Relaxed surfaces of Mn3MoO6 (R3)

Miller indices refer to the conventional cell with roughly a = 5.3 Å, c = 14.2 Å. A slab's termination, or an adsorbate's site, needn't be the most stable one. Unless it was free, the lattice is the bulk crystal's, which may come from another functional.

A (0001) slab (9 Mn, 3 Mo and 18 O atoms, net moment 15 μB), relaxed in r2SCAN+U with the first 10 atoms held:
30
Lattice="5.3021 0 0 -2.6511 4.5918 0 0 0 27.8683" pbc="T T F"
Mn 0 3.061 11.959
O 1.702 0.193 12.785
O 4.284 1.377 12.785
O 1.967 3.022 12.785
Mo 2.651 1.531 13.669
Mn 0 0 14.42
O 3.342 0.192 15.024
O 1.146 1.601 15.024
O 3.465 2.799 15.024
Mn 0 3.061 15.909
O -0.937 1.727 8.116
O 1.624 2.917 8.116
O -0.687 4.54 8.116
Mn 0 0 8.642
Mo 0 3.061 8.873
Mn 2.651 1.531 9.681
O 0.641 1.635 10.286
O -1.555 3.219 10.286
O 0.915 4.329 10.286
Mn 0 0 11.454
Mn 2.651 1.531 16.651
O -0.705 1.47 17.454
O 1.731 3.246 17.454
O -1.026 4.467 17.454
Mo 0 0 18.466
Mn 0 3.061 18.913
O 3.762 0.015 19.663
O 0.783 1.326 19.663
O 3.408 3.251 19.663
Mn 2.651 1.531 20.11

A (10-17) slab (18 Mn, 6 Mo and 36 O atoms, net moment 30 μB), relaxed in r2SCAN+U with the first 24 atoms held:
60
Lattice="5.3021 0 0 -2.6511 11.6873 0 0 0 26.3672" pbc="T T F"
O -1.018 4.813 11.266
Mn 2.651 1.249 11.398
Mn 0 2.939 11.351
O 0.691 11.004 11.522
O 1.702 5.899 11.74
Mo 0 9.235 12.229
Mn 2.651 10.938 12.152
O 0.814 1.136 12.315
O -0.684 7.515 12.444
O 3.797 2.234 12.793
O 1.633 9.022 13.101
Mn 0 5.458 13.233
Mn 2.651 7.149 13.185
O 0.691 3.526 13.356
O -0.949 10.108 13.574
Mn 2.651 3.46 13.986
Mo 0 1.757 14.063
O 3.465 5.345 14.149
O 4.618 0.037 14.278
O 1.146 6.443 14.628
O 1.633 1.544 14.935
Mn 0 11.358 15.02
Mn 2.651 9.668 15.067
O 3.342 7.735 15.191
O 4.007 1.01 7.279
O 0.747 2.4 7.861
Mn 0.037 4.198 8.179
Mn 2.66 2.329 8.415
Mo -0.124 0.745 8.561
O 3.463 4.191 8.677
O 2.136 10.617 8.805
O 1.723 0.405 9.037
O 1.118 5.482 9.147
Mn 0.107 10.445 9.555
O 3.354 6.791 9.707
Mn 2.655 8.662 9.7
O 4.356 1.547 9.967
Mo 2.643 5.056 10.297
Mn -0.006 6.666 10.4
O 0.758 8.607 10.38
O 1.939 3.294 10.599
O -1.487 9.725 10.953
O 4.334 2.622 15.384
Mo 2.644 5.935 15.895
Mn -0.025 7.625 16.028
O 1.956 4.203 16.131
O 0.956 9.459 16.153
O -1.543 10.772 16.43
O -1.032 5.626 16.704
Mn 2.405 2.157 16.836
Mn -0.019 3.885 16.829
O 3.295 0.359 17.03
O 1.768 6.826 17.224
O 0.636 2.295 17.726
Mn -0.074 0.428 17.756
Mn 2.378 8.683 17.766
Mo -0.194 10.392 17.929
O -0.899 8.693 17.961
O 1.424 10.177 18.727
O -1.176 11.29 19.041

A (10-14) slab (12 Mn, 4 Mo and 24 O atoms, net moment 20 μB), relaxed in r2SCAN+U with the first 17 atoms held:
40
Lattice="5.3021 0 0 0 7.6995 0 0 0 25.5678" pbc="T T F"
O 3.342 6.776 10.929
O 1.967 3.168 10.993
Mo 2.651 4.89 11.194
Mn 2.651 0.983 11.27
Mn 0 6.562 11.526
Mn 0 2.636 11.626
O 4.284 4.476 11.991
O 0.814 0.655 12.133
O 1.702 5.418 12.709
O 3.797 1.607 12.859
O 0.691 2.728 13.714
O 4.618 6.819 13.778
Mo 0 0.842 13.979
Mn 0 4.634 14.054
Mn 2.651 2.514 14.31
Mn 2.651 6.287 14.411
O 1.633 0.427 14.775
O 3.997 1.858 7.193
O 0.655 3.135 8.228
O 4.715 7.172 8.246
Mo 5.134 1.296 8.406
Mn 2.603 2.857 8.587
Mn 5.275 4.981 8.622
O 1.678 0.83 8.707
Mn 2.715 6.756 8.895
O 3.371 4.7 9.196
O 4.285 1.717 9.96
O 1.165 5.71 10.055
O 3.479 4.337 14.841
O 4.358 1.311 15.509
O 1.178 5.341 15.567
O 2.006 2.758 16.439
O 3.482 6.348 16.578
Mn 2.609 0.554 16.717
Mo 2.751 4.488 16.812
Mn 0.203 6.303 17.143
Mn 0.148 2.213 17.179
O 4.257 3.807 17.53
O 0.859 0.437 17.619
O 1.671 4.975 18.097

A (01-15) slab (15 Mn, 5 Mo and 30 O atoms, net moment 27 μB), relaxed in r2SCAN+U with the first 19 atoms held:
50
Lattice="5.3021 0 0 2.6511 8.9648 0 0 0 26.6748" pbc="T T F"
O 1.967 0.206 11.217
O 3.797 4.08 11.476
Mn 2.651 5.787 11.472
Mn 2.651 2.398 11.795
O 6.935 7.768 12.073
O 5.994 2.876 12.21
O 4.353 6.756 12.69
Mo 5.302 8.359 12.748
Mn 5.302 4.855 12.882
O 3.465 1.182 13.244
O 1.967 5.251 13.608
O 1.146 0.16 13.868
Mn 5.302 1.867 13.863
Mn 2.651 7.443 14.186
O 4.284 3.848 14.464
O 5.994 7.921 14.602
O 1.702 2.836 15.081
Mo 2.651 4.439 15.14
Mn 2.651 0.935 15.274
O 2.988 7.625 6.403
O 6.875 5.744 7.812
Mo 2.41 7.461 7.976
O 6.051 8.138 8.464
O 4.539 3.972 8.818
O 3.322 8.876 8.778
Mn 2.526 4.376 8.886
Mn 5.275 6.116 9.083
Mn 2.52 0.838 9.155
O 3.324 6.438 9.504
O 1.692 2.643 9.59
Mo 5.255 3.275 10.325
O 4.213 1.598 10.354
O 6.227 5.101 10.658
Mn 2.647 8.926 10.696
O 3.486 6.202 15.582
O 4.498 1.395 16.183
Mn 5.355 6.836 16.206
O 6.51 5.163 16.303
Mn 5.271 3.514 16.543
O 1.516 0.097 16.758
O 3.353 4.039 17.094
Mn 2.811 6.11 17.619
O 6.966 7.866 17.625
Mo 5.345 0.641 17.808
O 5.974 2.421 18.151
Mn 2.657 2.578 18.221
O 4.656 6.652 18.182
Mn 5.323 8.295 18.579
O 3.655 0.991 18.825
O 3.657 8.963 19.231
